Relaxed structures: P4/mmm TiAlN2(001) [rock salt (100)] on Fddd TiSi2(111)

8 cells of TiAlN2(001) on 3 of TiSi2(111), with [010] along [01-1]; the film is strained by +1.6% and −2.9% in the plane and +0.8% along its normal. The learned potential PET-MAD placed the film on the substrate, for up to three pairs of terminations. DFT then relaxed up to 6 Å on each side of the interface, with the rest of the substrate held and the rest of the film rigid, and the same atoms of each slab alone.

The interface (24 Al, 48 N, 48 Si and 48 Ti atoms), relaxed in r2SCAN+rVV10:
168
Lattice="-3.557 4.729 0 -10.7125 -4.729 0 0 0 40.32" pbc="T T F"
Si -11.875 -0.76 6.972
Si -7.118 -0.76 6.972
Si -2.362 -0.76 6.972
Si -10.578 -2.696 7.55
Si -9.378 2.034 7.55
Si -4.622 2.034 7.55
Ti -9.451 -0.42 7.895
Ti -4.694 -0.42 7.895
Ti -3.495 4.31 7.895
Ti -8.276 -3.191 8.695
Ti -7.077 1.538 8.695
Ti -2.32 1.538 8.695
Si -11.788 -0.974 9.307
Si -7.031 -0.974 9.307
Si -2.275 -0.974 9.307
Si -10.624 -3.79 10.037
Si -9.424 0.939 10.037
Si -4.668 0.939 10.037
Si -9.494 -1.561 10.309
Si -4.738 -1.561 10.309
Si -3.538 3.168 10.309
Si -11.896 0.415 11.283
Si -7.139 0.415 11.283
Si -2.382 0.415 11.283
Ti -11.838 -2.147 11.593
Ti -7.081 -2.147 11.593
Ti -5.882 2.582 11.593
Ti -9.471 -0.218 12.5
Ti -4.715 -0.218 12.5
Ti -3.515 4.511 12.5
Si -9.451 -2.74 12.824
Si -8.251 1.989 12.824
Si -3.495 1.989 12.824
Si -11.829 -0.826 13.753
Si -7.072 -0.826 13.753
Si -2.316 -0.826 13.753
Si -10.692 1.402 14.034
Si -5.935 1.402 14.034
Si -1.179 1.402 14.034
Si -9.513 -1.414 14.963
Si -4.756 -1.414 14.963
Si -3.557 3.315 14.963
Ti -9.492 -3.936 15.287
Ti -8.293 0.793 15.287
Ti -3.536 0.793 15.287
Ti -11.891 -2.016 16.207
Ti -7.117 -2.009 16.211
Ti -5.927 2.705 16.24
Si -10.651 0.179 16.511
Si -5.887 0.186 16.534
Si -1.135 0.178 16.493
Si -9.479 -2.572 17.445
Si -8.264 2.123 17.477
Si -3.538 2.136 17.483
Si -13.1 -0.357 17.694
Si -8.329 -0.364 17.74
Si -3.594 -0.372 17.737
Si -1.224 1.556 18.548
Si -10.7 1.534 18.582
Si -5.936 1.516 18.735
Ti -5.953 -0.994 19.005
Ti -10.682 -0.99 19.099
Ti -4.742 3.776 19.102
Ti -9.539 -3.789 19.832
Ti -8.371 0.897 19.927
Ti -3.447 0.901 19.913
Si -8.273 -1.575 20.168
Si -3.667 -1.617 20.178
Si -13.123 -1.494 20.159
Si -11.666 -3.139 20.959
Si -10.814 1.106 20.97
Si -5.109 2.234 21.146
Ti -9.6 -3.233 22.642
Ti -11.468 -0.876 22.572
Ti -1.145 -0.299 22.609
Ti -7.38 -1.442 22.726
Ti -5.121 0.246 22.741
Ti -2.906 2.032 22.717
Ti -9.151 0.835 22.85
Ti -6.98 2.603 22.801
N -11.609 -2.949 23.003
N -5.402 -1.766 23.04
N -9.423 -1.198 23.039
N -7.143 0.563 23.003
N -11.182 1.184 23.026
N -13.421 -0.59 23.062
N -3.125 -0.037 23.066
N -4.9 2.367 23.06
Al -11.618 -2.964 24.947
Al -5.389 -1.771 24.979
Al -9.415 -1.216 24.955
Al -13.405 -0.593 24.952
Al -3.127 -0.008 24.973
N -5.151 0.294 25.049
Al -7.148 0.574 24.983
Al -11.188 1.162 24.97
Al -4.911 2.37 24.978
N -9.623 -3.259 25.067
N -7.397 -1.485 25.053
N -11.404 -0.895 25.062
N -1.136 -0.3 25.07
N -9.165 0.882 25.055
N -2.906 2.052 25.056
N -6.932 2.637 25.061
Ti -9.621 -3.257 27.124
Ti -7.389 -1.482 27.117
Ti -11.399 -0.897 27.116
Ti -1.136 -0.302 27.119
Ti -5.149 0.287 27.119
Ti -9.167 0.877 27.117
Ti -2.914 2.058 27.116
Ti -6.931 2.648 27.117
N -11.624 -2.964 27.175
N -5.381 -1.781 27.161
N -9.394 -1.191 27.173
N -13.402 -0.6 27.178
N -3.144 -0.01 27.168
N -7.158 0.582 27.164
N -11.171 1.174 27.164
N -4.922 2.357 27.164
N -9.619 -3.26 29.243
Al -11.625 -2.964 29.243
Al -5.379 -1.782 29.243
N -7.385 -1.487 29.243
Al -9.391 -1.191 29.243
N -11.397 -0.895 29.243
Al -13.403 -0.6 29.243
N -1.14 -0.304 29.243
Al -3.146 -0.009 29.243
N -5.152 0.287 29.243
Al -7.158 0.582 29.243
N -9.164 0.878 29.243
Al -11.17 1.174 29.243
N -2.918 2.06 29.243
Al -4.924 2.356 29.243
N -6.93 2.651 29.243
Ti -9.619 -3.261 31.335
N -11.625 -2.965 31.331
N -5.38 -1.783 31.331
Ti -7.386 -1.488 31.335
N -9.392 -1.192 31.331
Ti -11.398 -0.897 31.335
N -13.404 -0.601 31.331
Ti -1.141 -0.306 31.335
N -3.146 -0.01 31.331
Ti -5.152 0.286 31.335
N -7.158 0.581 31.331
Ti -9.164 0.877 31.335
N -11.17 1.173 31.331
Ti -2.919 2.059 31.335
N -4.925 2.355 31.331
Ti -6.931 2.65 31.335
Al -11.626 -2.963 33.417
Al -5.38 -1.78 33.417
Al -9.392 -1.189 33.417
Al -13.404 -0.598 33.417
Al -3.147 -0.007 33.417
Al -7.159 0.584 33.417
Al -11.171 1.175 33.417
Al -4.925 2.358 33.417
N -9.623 -3.261 33.505
N -7.389 -1.488 33.505
N -11.401 -0.896 33.505
N -1.144 -0.305 33.505
N -5.156 0.286 33.505
N -9.168 0.877 33.505
N -2.922 2.059 33.505
N -6.934 2.65 33.505

The strained slab of P4/mmm TiAlN2(001) [rock salt (100)] alone (24 Al, 48 N and 24 Ti atoms), relaxed in r2SCAN+rVV10:
96
Lattice="-3.557 4.729 0 -10.7125 -4.729 0 0 0 24" pbc="T T F"
N -11.603 -2.933 6.707
N -5.357 -1.751 6.708
N -9.369 -1.16 6.708
N -13.381 -0.569 6.708
N -3.124 0.022 6.707
N -7.136 0.613 6.708
N -11.148 1.204 6.708
N -4.902 2.387 6.708
Ti -9.597 -3.229 6.756
Ti -7.363 -1.456 6.756
Ti -11.375 -0.865 6.756
Ti -1.118 -0.273 6.756
Ti -5.13 0.318 6.756
Ti -9.142 0.909 6.756
Ti -2.896 2.091 6.756
Ti -6.908 2.682 6.756
N -9.597 -3.229 8.786
Al -11.603 -2.934 8.798
Al -5.357 -1.751 8.798
N -7.364 -1.456 8.786
Al -9.369 -1.16 8.798
N -11.375 -0.865 8.786
Al -13.381 -0.569 8.798
N -1.118 -0.273 8.786
Al -3.124 0.022 8.798
N -5.13 0.318 8.786
Al -7.136 0.613 8.798
N -9.142 0.908 8.786
Al -11.148 1.204 8.798
N -2.896 2.091 8.786
Al -4.902 2.387 8.798
N -6.908 2.682 8.786
Ti -9.597 -3.229 10.897
N -11.603 -2.934 10.885
N -5.358 -1.752 10.885
Ti -7.364 -1.456 10.897
N -9.37 -1.16 10.885
Ti -11.376 -0.865 10.897
N -13.382 -0.569 10.885
Ti -1.118 -0.274 10.897
N -3.124 0.022 10.885
Ti -5.13 0.317 10.897
N -7.136 0.613 10.885
Ti -9.142 0.909 10.897
N -11.148 1.204 10.885
Ti -2.897 2.091 10.897
N -4.903 2.386 10.885
Ti -6.909 2.682 10.897
N -9.597 -3.229 12.992
Al -11.603 -2.934 12.992
Al -5.358 -1.752 12.992
N -7.364 -1.456 12.992
Al -9.37 -1.161 12.992
N -11.376 -0.865 12.992
Al -13.382 -0.57 12.992
N -1.118 -0.274 12.992
Al -3.124 0.022 12.992
N -5.13 0.317 12.992
Al -7.136 0.613 12.992
N -9.142 0.908 12.992
Al -11.148 1.204 12.992
N -2.897 2.091 12.992
Al -4.903 2.386 12.992
N -6.909 2.682 12.992
Ti -9.598 -3.231 15.085
N -11.604 -2.935 15.08
N -5.358 -1.753 15.08
Ti -7.364 -1.458 15.085
N -9.37 -1.161 15.08
Ti -11.377 -0.866 15.085
N -13.382 -0.57 15.08
Ti -1.119 -0.275 15.085
N -3.125 0.021 15.08
Ti -5.131 0.316 15.085
N -7.137 0.612 15.08
Ti -9.143 0.907 15.085
N -11.149 1.203 15.08
Ti -2.897 2.089 15.085
N -4.903 2.385 15.08
Ti -6.91 2.68 15.085
Al -11.604 -2.932 17.167
Al -5.359 -1.75 17.167
Al -9.371 -1.159 17.167
Al -13.383 -0.568 17.167
Al -3.125 0.024 17.167
Al -7.137 0.615 17.167
Al -11.149 1.206 17.167
Al -4.904 2.388 17.167
N -9.601 -3.231 17.254
N -7.368 -1.457 17.254
N -11.38 -0.866 17.254
N -1.122 -0.275 17.254
N -5.134 0.316 17.254
N -9.146 0.907 17.254
N -2.901 2.09 17.254
N -6.913 2.681 17.254

The interface (24 Al, 48 N, 48 Si and 48 Ti atoms), relaxed in r2SCAN+rVV10:
168
Lattice="-3.557 4.729 0 -10.7125 -4.729 0 0 0 40.32" pbc="T T F"
Si -11.875 -0.76 6.968
Si -7.118 -0.76 6.968
Si -2.362 -0.76 6.968
Si -10.578 -2.696 7.546
Si -9.378 2.034 7.546
Si -4.622 2.034 7.546
Ti -9.451 -0.42 7.891
Ti -4.694 -0.42 7.891
Ti -3.495 4.31 7.891
Ti -8.276 -3.191 8.691
Ti -7.077 1.538 8.691
Ti -2.32 1.538 8.691
Si -11.788 -0.974 9.303
Si -7.031 -0.974 9.303
Si -2.275 -0.974 9.303
Si -10.624 -3.79 10.033
Si -9.424 0.939 10.033
Si -4.668 0.939 10.033
Si -9.494 -1.561 10.305
Si -4.738 -1.561 10.305
Si -3.538 3.168 10.305
Si -11.896 0.415 11.279
Si -7.139 0.415 11.279
Si -2.382 0.415 11.279
Ti -11.838 -2.147 11.589
Ti -7.081 -2.147 11.589
Ti -5.882 2.582 11.589
Ti -9.471 -0.218 12.496
Ti -4.715 -0.218 12.496
Ti -3.515 4.511 12.496
Si -9.451 -2.74 12.82
Si -8.251 1.989 12.82
Si -3.495 1.989 12.82
Si -11.829 -0.826 13.749
Si -7.072 -0.826 13.749
Si -2.316 -0.826 13.749
Si -10.692 1.402 14.03
Si -5.935 1.402 14.03
Si -1.179 1.402 14.03
Si -9.513 -1.414 14.959
Si -4.756 -1.414 14.959
Si -3.557 3.315 14.959
Ti -9.492 -3.936 15.283
Ti -8.293 0.793 15.283
Ti -3.536 0.793 15.283
Ti -11.889 -2.033 16.184
Ti -7.117 -2.023 16.208
Ti -5.935 2.697 16.234
Si -10.655 0.165 16.495
Si -5.885 0.169 16.517
Si -1.149 0.17 16.482
Si -9.467 -2.595 17.448
Si -8.278 2.112 17.465
Si -3.546 2.143 17.479
Si -13.08 -0.394 17.673
Si -8.325 -0.376 17.735
Si -3.59 -0.368 17.734
Si -1.186 1.526 18.516
Si -10.678 1.508 18.575
Si -5.952 1.486 18.685
Ti -5.923 -1.023 19.035
Ti -10.678 -1.018 19.122
Ti -4.746 3.764 19.183
Ti -9.526 -3.839 19.791
Ti -8.397 0.843 19.941
Ti -3.506 0.865 19.938
Si -2.355 3.123 20.061
Si -8.234 -1.662 20.167
Si -7.157 3.055 20.166
Si -11.702 -3.399 20.941
Si -10.813 1.014 20.991
Si -5.257 2.05 21.134
Al -9.676 -3.431 22.591
Al -7.532 -1.463 22.683
Al -5.274 0.076 22.844
Al -9.265 0.726 22.947
Al -3.055 1.923 22.867
Al -7.179 2.547 22.87
N -11.771 -3.125 22.958
N -5.572 -1.864 23.024
N -9.527 -1.389 23.027
Al -11.523 -1.081 23.012
N -13.536 -0.787 23.035
Al -1.28 -0.433 23.02
N -3.297 -0.117 23.026
N -7.294 0.482 23.003
N -11.277 0.922 22.957
N -5.093 2.316 22.982
Ti -9.503 -1.389 25.047
Ti -11.749 -3.124 25.093
Ti -5.54 -1.904 25.069
N -11.525 -1.051 25.107
Ti -13.533 -0.736 25.063
N -1.284 -0.449 25.109
Ti -3.308 -0.135 25.079
N -5.299 0.155 25.13
Ti -7.296 0.434 25.075
N -9.304 0.727 25.099
Ti -11.313 1.043 25.051
N -3.057 1.92 25.133
Ti -5.081 2.209 25.077
N -7.088 2.514 25.123
N -9.751 -3.421 25.199
N -7.527 -1.631 25.177
Al -9.751 -3.414 27.201
N -11.768 -3.115 27.216
N -5.521 -1.929 27.225
Al -7.527 -1.636 27.198
N -9.534 -1.334 27.225
Al -11.528 -1.042 27.183
N -13.542 -0.757 27.224
Al -1.28 -0.454 27.192
N -3.286 -0.154 27.222
Al -5.296 0.143 27.198
N -7.299 0.445 27.222
Al -9.305 0.724 27.179
N -11.298 1.014 27.213
Al -3.058 1.92 27.187
N -5.069 2.214 27.21
Al -7.08 2.507 27.187
N -9.759 -3.407 29.317
Ti -11.765 -3.112 29.317
Ti -5.519 -1.93 29.317
N -7.526 -1.634 29.317
Ti -9.531 -1.339 29.317
N -11.538 -1.043 29.317
Ti -13.543 -0.747 29.317
N -1.28 -0.452 29.317
Ti -3.286 -0.156 29.317
N -5.292 0.139 29.317
Ti -7.298 0.435 29.317
N -9.304 0.731 29.317
Ti -11.31 1.026 29.317
N -3.059 1.913 29.317
Ti -5.064 2.208 29.317
N -7.071 2.504 29.317
Al -9.759 -3.407 31.404
N -11.766 -3.112 31.403
N -5.521 -1.93 31.403
Al -7.526 -1.634 31.404
N -9.533 -1.338 31.403
Al -11.538 -1.042 31.404
N -13.544 -0.747 31.403
Al -1.28 -0.451 31.404
N -3.287 -0.156 31.403
Al -5.292 0.14 31.404
N -7.299 0.435 31.403
Al -9.304 0.731 31.404
N -11.311 1.026 31.403
Al -3.059 1.913 31.404
N -5.066 2.208 31.403
Al -7.071 2.504 31.404
Ti -11.768 -3.113 33.418
Ti -5.522 -1.931 33.418
Ti -9.534 -1.34 33.418
Ti -13.546 -0.748 33.418
Ti -3.289 -0.157 33.418
Ti -7.301 0.434 33.418
Ti -11.313 1.025 33.418
Ti -5.067 2.207 33.418
N -9.76 -3.408 33.472
N -7.527 -1.635 33.472
N -11.539 -1.044 33.472
N -1.281 -0.453 33.472
N -5.293 0.138 33.472
N -9.305 0.73 33.472
N -3.06 1.912 33.472
N -7.072 2.503 33.472

The strained slab of P4/mmm TiAlN2(001) [rock salt (100)] alone (24 Al, 48 N and 24 Ti atoms), relaxed in r2SCAN+rVV10:
96
Lattice="-3.557 4.729 0 -10.7125 -4.729 0 0 0 24" pbc="T T F"
N -11.74 -3.15 6.717
N -5.495 -1.968 6.717
N -9.507 -1.376 6.717
N -13.519 -0.785 6.717
N -3.261 -0.193 6.717
N -7.273 0.398 6.717
N -11.285 0.989 6.717
N -5.04 2.17 6.717
Al -9.734 -3.445 6.823
Al -7.501 -1.671 6.823
Al -11.513 -1.081 6.823
Al -1.255 -0.49 6.823
Al -5.267 0.101 6.823
Al -9.279 0.693 6.823
Al -3.033 1.876 6.823
Al -7.045 2.467 6.823
N -9.734 -3.445 8.883
Ti -11.74 -3.15 8.886
Ti -5.494 -1.967 8.886
N -7.5 -1.672 8.883
Ti -9.506 -1.376 8.886
N -11.512 -1.081 8.883
Ti -13.518 -0.785 8.886
N -1.255 -0.489 8.883
Ti -3.261 -0.194 8.886
N -5.267 0.102 8.883
Ti -7.273 0.397 8.886
N -9.279 0.693 8.883
Ti -11.285 0.988 8.886
N -3.033 1.875 8.883
Ti -5.039 2.171 8.886
N -7.045 2.466 8.883
Al -9.733 -3.445 10.989
N -11.739 -3.149 10.998
N -5.494 -1.967 10.998
Al -7.5 -1.672 10.989
N -9.506 -1.376 10.998
Al -11.512 -1.081 10.989
N -13.518 -0.785 10.998
Al -1.254 -0.489 10.989
N -3.26 -0.194 10.998
Al -5.266 0.102 10.989
N -7.272 0.397 10.998
Al -9.278 0.693 10.989
N -11.284 0.988 10.998
Al -3.033 1.875 10.989
N -5.039 2.171 10.998
Al -7.045 2.466 10.989
N -9.733 -3.445 13.097
Ti -11.739 -3.15 13.097
Ti -5.493 -1.967 13.097
N -7.499 -1.672 13.097
Ti -9.505 -1.376 13.097
N -11.511 -1.081 13.097
Ti -13.517 -0.785 13.097
N -1.254 -0.489 13.097
Ti -3.26 -0.194 13.097
N -5.266 0.102 13.097
Ti -7.272 0.397 13.097
N -9.278 0.693 13.097
Ti -11.284 0.988 13.097
N -3.032 1.875 13.097
Ti -5.038 2.171 13.097
N -7.044 2.466 13.097
Al -9.733 -3.445 15.184
N -11.74 -3.149 15.184
N -5.494 -1.967 15.184
Al -7.5 -1.671 15.184
N -9.506 -1.376 15.184
Al -11.512 -1.08 15.184
N -13.518 -0.785 15.184
Al -1.254 -0.489 15.184
N -3.261 -0.194 15.184
Al -5.266 0.102 15.184
N -7.273 0.397 15.184
Al -9.278 0.693 15.184
N -11.285 0.989 15.184
Al -3.033 1.875 15.184
N -5.039 2.171 15.184
Al -7.045 2.467 15.184
Ti -11.742 -3.151 17.199
Ti -5.496 -1.968 17.199
Ti -9.508 -1.377 17.199
Ti -13.52 -0.786 17.199
Ti -3.263 -0.195 17.199
Ti -7.275 0.396 17.199
Ti -11.287 0.987 17.199
Ti -5.041 2.17 17.199
N -9.734 -3.446 17.252
N -7.501 -1.673 17.252
N -11.513 -1.081 17.252
N -1.255 -0.49 17.252
N -5.267 0.101 17.252
N -9.279 0.692 17.252
N -3.034 1.874 17.252
N -7.046 2.465 17.252
